Relaxed crystal structures

SbPTe3 (R3m), relaxed in r2SCAN+rVV10:
{"group": "R3m", "cell": {"a": 4.092, "c": 30.317}, "sites": [["Te", "3a", 0, 0, 0], ["Sb", "3a", 0, 0, 0.4013], ["Te", "3a", 0, 0, 0.794], ["P", "3a", 0, 0, 0.6104], ["Te", "3a", 0, 0, 0.2296]]}

SbPSe3 (R3m), relaxed in r2SCAN+rVV10:
{"group": "R3m", "cell": {"a": 3.823, "c": 28.38}, "sites": [["Se", "3a", 0, 0, 0], ["Sb", "3a", 0, 0, 0.4025], ["Se", "3a", 0, 0, 0.7941], ["P", "3a", 0, 0, 0.6097], ["Se", "3a", 0, 0, 0.2302]]}

SbPSe3 (Cc), relaxed in r2SCAN+rVV10:
{"group": "Cc", "cell": {"a": 18.764, "b": 4.352, "c": 6.679, "beta": 98.67}, "sites": [["Sb", "4a", 0, 0.2094, 0], ["P", "4a", 0.1899, 0.14, 0.2997], ["Se", "4a", 0.1011, 0.21, 0.6653], ["Se", "4a", 0.2623, 0.147, 0.0409], ["Se", "4a", 0.4158, 0.3122, 0.7944]]}

SbPSe3 (P21/m), relaxed in r2SCAN:
{"group": "P2_1/m", "cell": {"a": 6.959, "b": 3.795, "c": 10.412, "beta": 100.87}, "sites": [["Se", "2e", 0.7424, 0.75, -0.0112], ["P", "2e", 0.1656, 0.75, 0.2403], ["Sb", "2e", 0.6138, 0.25, 0.159], ["Se", "2e", 0.4841, 0.75, 0.3359], ["Se", "2e", 0.0514, 0.25, 0.3534]]}

AsPSe3 (R3m), relaxed in r2SCAN+rVV10:
{"group": "R3m", "cell": {"a": 3.697, "c": 27.904}, "sites": [["Se", "3a", 0, 0, 0], ["As", "3a", 0, 0, 0.3974], ["Se", "3a", 0, 0, 0.7842], ["P", "3a", 0, 0, 0.6081], ["Se", "3a", 0, 0, 0.2255]]}

AsPS3 (R3m), relaxed in r2SCAN+rVV10:
{"group": "R3m", "cell": {"a": 3.523, "c": 26.815}, "sites": [["S", "3a", 0, 0, 0], ["As", "3a", 0, 0, 0.3977], ["S", "3a", 0, 0, 0.7832], ["P", "3a", 0, 0, 0.6087], ["S", "3a", 0, 0, 0.2282]]}

AsPSe3 (P3), relaxed in r2SCAN:
{"group": "P3", "cell": {"a": 7.732, "c": 9.791}, "sites": [["Se", "1a", 0, 0, 0], ["Se", "3d", 0.4962, 0.4868, -0.0311], ["As", "1c", "2/3", "1/3", 0.1121], ["As", "3d", 0.1646, 0.31, 0.1798], ["Se", "1b", "1/3", "2/3", 0.3217], ["Se", "3d", 0.3254, 0.1582, 0.3106], ["P", "1b", "1/3", "2/3", 0.7534], ["P", "3d", 0.3617, 0.2366, 0.8079], ["Se", "1c", "2/3", "1/3", 0.6782], ["Se", "3d", 0.2329, 0.3674, 0.6481]]}

SbPSe3 (P3), relaxed in r2SCAN:
{"group": "P3", "cell": {"a": 8.11, "c": 9.901}, "sites": [["Se", "1a", 0, 0, 0], ["Se", "3d", 0.4973, 0.4884, -0.0278], ["Sb", "1c", "2/3", "1/3", 0.1478], ["Sb", "3d", 0.1657, 0.3192, 0.178], ["Se", "1b", "1/3", "2/3", 0.3345], ["Se", "3d", 0.3266, 0.167, 0.3271], ["P", "1b", "1/3", "2/3", 0.7648], ["P", "3d", 0.3738, 0.2564, 0.8105], ["Se", "1c", "2/3", "1/3", 0.6905], ["Se", "3d", 0.2588, 0.3882, 0.6557]]}

AsPSe3 (R3), relaxed in r2SCAN:
{"group": "R3", "cell": {"a": 7.711, "c": 29.465}, "sites": [["Se", "3a", 0, 0, 0], ["Se", "9b", 0.503, 0.5116, 0.9892], ["As", "3a", 0, 0, 0.3703], ["As", "9b", 0.8344, 0.6887, 0.0597], ["Se", "3a", 0, 0, 0.7747], ["Se", "9b", 0.6738, 0.8425, 0.1029], ["P", "3a", 0, 0, 0.5847], ["P", "9b", 0.6382, 0.7637, 0.936], ["Se", "3a", 0, 0, 0.2257], ["Se", "9b", 0.7737, 0.6361, 0.8835]]}

AsPSe3 (P3), relaxed in r2SCAN+rVV10:
{"group": "P3", "cell": {"a": 7.62, "c": 9.51}, "sites": [["Se", "1a", 0, 0, 0], ["Se", "3d", 0.4962, 0.4906, -0.0228], ["As", "1c", "2/3", "1/3", 0.13], ["As", "3d", 0.1678, 0.3143, 0.1865], ["Se", "1b", "1/3", "2/3", 0.3334], ["Se", "3d", 0.3283, 0.1602, 0.3254], ["P", "1b", "1/3", "2/3", 0.7586], ["P", "3d", 0.3569, 0.2298, 0.8134], ["Se", "1c", "2/3", "1/3", 0.6769], ["Se", "3d", 0.222, 0.3608, 0.6491]]}

AsPSe3 (P3), relaxed in r2SCAN:
{"group": "P3", "cell": {"a": 13.42, "c": 10.306}, "sites": [["As", "3d", 0.0024, 0.3365, 0], ["As", "3d", 0.1619, 0.1601, 0.151], ["As", "3d", 0.1879, 0.6763, 0.1271], ["As", "3d", 0.5124, 0.3262, 0.1174], ["P", "3d", 0.0026, 0.679, 0.6766], ["P", "3d", 0.1725, 0.4705, 0.72], ["P", "3d", 0.1724, 0.0281, 0.7402], ["P", "3d", 0.5034, 0.1211, 0.7129], ["Se", "1a", 0, 0, 0.8591], ["Se", "1b", "1/3", "2/3", 0.9724], ["Se", "1c", "2/3", "1/3", 0.9609], ["Se", "3d", 0.0022, 0.166, 0.259], ["Se", "3d", 0.0132, 0.356, 0.5976], ["Se", "3d", 0.17, 0.3497, 0.8858], ["Se", "3d", 0.1658, 0.5072, 0.2465], ["Se", "3d", 0.1628, 0.7028, 0.5723], ["Se", "3d", 0.1893, 0.1548, 0.5779], ["Se", "3d", 0.3149, 0.3084, 0.2744], ["Se", "3d", 0.3135, 0.1485, 0.8821], ["Se", "3d", 0.4851, 0.3528, 0.5777], ["Se", "3d", 0.5035, 0.0101, 0.8845], ["Se", "3d", 0.5082, 0.166, 0.2369]]}
